Relaxed structures: Pm-3m LiTl(110) on Fm-3m PbS(110)

3 cells of LiTl(110) on 2 of PbS(110), with [1-11] along [001]; the film is strained by +0.1% and +0.1% in the plane and +0.1% along its normal. The learned potential PET-MAD placed the film on the substrate, for up to three pairs of terminations. DFT then relaxed up to 6 Å on each side of the interface, with the rest of the substrate held and the rest of the film rigid, and the same atoms of each slab alone.

The interface (15 Li, 22 Pb, 22 S and 15 Tl atoms), relaxed in r2SCAN+rVV10:
74
Lattice="0 5.9444 0 -8.4066 0 0 0 0 48" pbc="T T F"
Pb -8.405 0.223 7.288
Pb -4.202 0.223 7.288
S -4.206 2.885 7.364
S -0.003 2.885 7.364
S -6.305 0.034 9.138
S -2.101 0.034 9.138
Pb -6.307 3.016 9.206
Pb -2.104 3.016 9.206
Pb -4.205 0.081 11.509
Pb -0.002 0.081 11.509
S -8.404 2.871 11.536
S -4.201 2.871 11.536
S -6.305 0 13.532
S -2.102 0 13.532
Pb -6.305 2.972 13.532
Pb -2.102 2.972 13.532
Pb -4.203 0 15.633
Pb 0 0 15.633
S -4.203 2.972 15.633
S 0 2.972 15.633
S -6.305 0 17.735
S -2.102 0 17.735
Pb -6.305 2.972 17.735
Pb -2.102 2.972 17.735
Pb -4.203 0 19.837
Pb 0 0 19.837
S -4.203 2.972 19.837
S 0 2.972 19.837
S -6.305 0 21.938
S -2.102 0 21.938
Pb -6.305 2.972 21.938
Pb -2.102 2.972 21.938
S -4.205 2.981 24.02
Pb -4.187 0.002 24.06
Pb -0.003 0.001 24.081
S -0.006 2.951 24.133
S -2.151 0.006 26.135
Pb -2.086 2.964 26.137
S -6.266 5.924 26.105
Pb -6.308 2.973 26.154
S -0.001 3.096 28.231
Pb -4.216 5.886 28.205
Pb -8.311 0.146 28.352
S -4.245 2.715 28.564
Li -1.98 3.283 29.587
Li -6.497 3.078 29.674
Li -4.179 1.723 30.866
Tl -1.568 0.568 30.957
Tl -6.729 0.331 31.098
Tl -4.119 4.566 31.37
Tl -8.382 4.41 33.113
Tl -5.672 2.494 33.283
Li -2.601 3.291 33.291
Li -0.033 1.45 33.387
Li -5.69 5.504 33.62
Tl -2.897 0.448 33.655
Tl -7.096 0.396 35.854
Li -4.294 1.387 35.854
Tl -1.492 2.377 35.854
Li -7.096 3.368 35.854
Tl -4.294 4.359 35.854
Li -1.492 5.35 35.854
Li -0.094 1.386 38.153
Li -2.896 3.368 38.153
Li -5.699 5.349 38.153
Tl -2.896 0.398 38.34
Tl -5.698 2.379 38.34
Tl -0.094 4.361 38.34
Tl -7.104 0.387 40.605
Tl -1.499 2.369 40.605
Tl -4.301 4.35 40.605
Li -4.304 1.381 40.715
Li -7.107 3.362 40.715
Li -1.502 5.344 40.715

The strained slab of Pm-3m LiTl(110) alone (15 Li and 15 Tl atoms), relaxed in r2SCAN+rVV10:
30
Lattice="0 5.9444 0 -8.4066 0 0 0 0 23.04" pbc="T T F"
Li -4.279 1.394 6.646
Li -1.472 5.355 6.644
Li -7.082 3.364 6.674
Tl -7.077 0.39 6.756
Tl -1.478 2.382 6.77
Tl -4.276 4.366 6.758
Tl -2.872 0.396 9.043
Tl -5.668 2.364 9.045
Tl -0.082 4.367 9.051
Li -0.068 1.397 9.224
Li -2.875 3.373 9.231
Li -5.681 5.335 9.227
Tl -7.072 0.405 11.534
Li -4.27 1.395 11.534
Tl -1.467 2.386 11.534
Li -7.072 3.377 11.534
Tl -4.27 4.367 11.534
Li -1.467 5.358 11.534
Li -0.07 1.395 13.833
Li -2.872 3.376 13.833
Li -5.674 5.358 13.833
Tl -2.871 0.406 14.02
Tl -5.674 2.388 14.02
Tl -0.069 4.369 14.02
Tl -7.079 0.396 16.285
Tl -1.475 2.377 16.285
Tl -4.277 4.359 16.285
Li -4.28 1.389 16.396
Li -7.082 3.371 16.396
Li -1.478 5.352 16.396
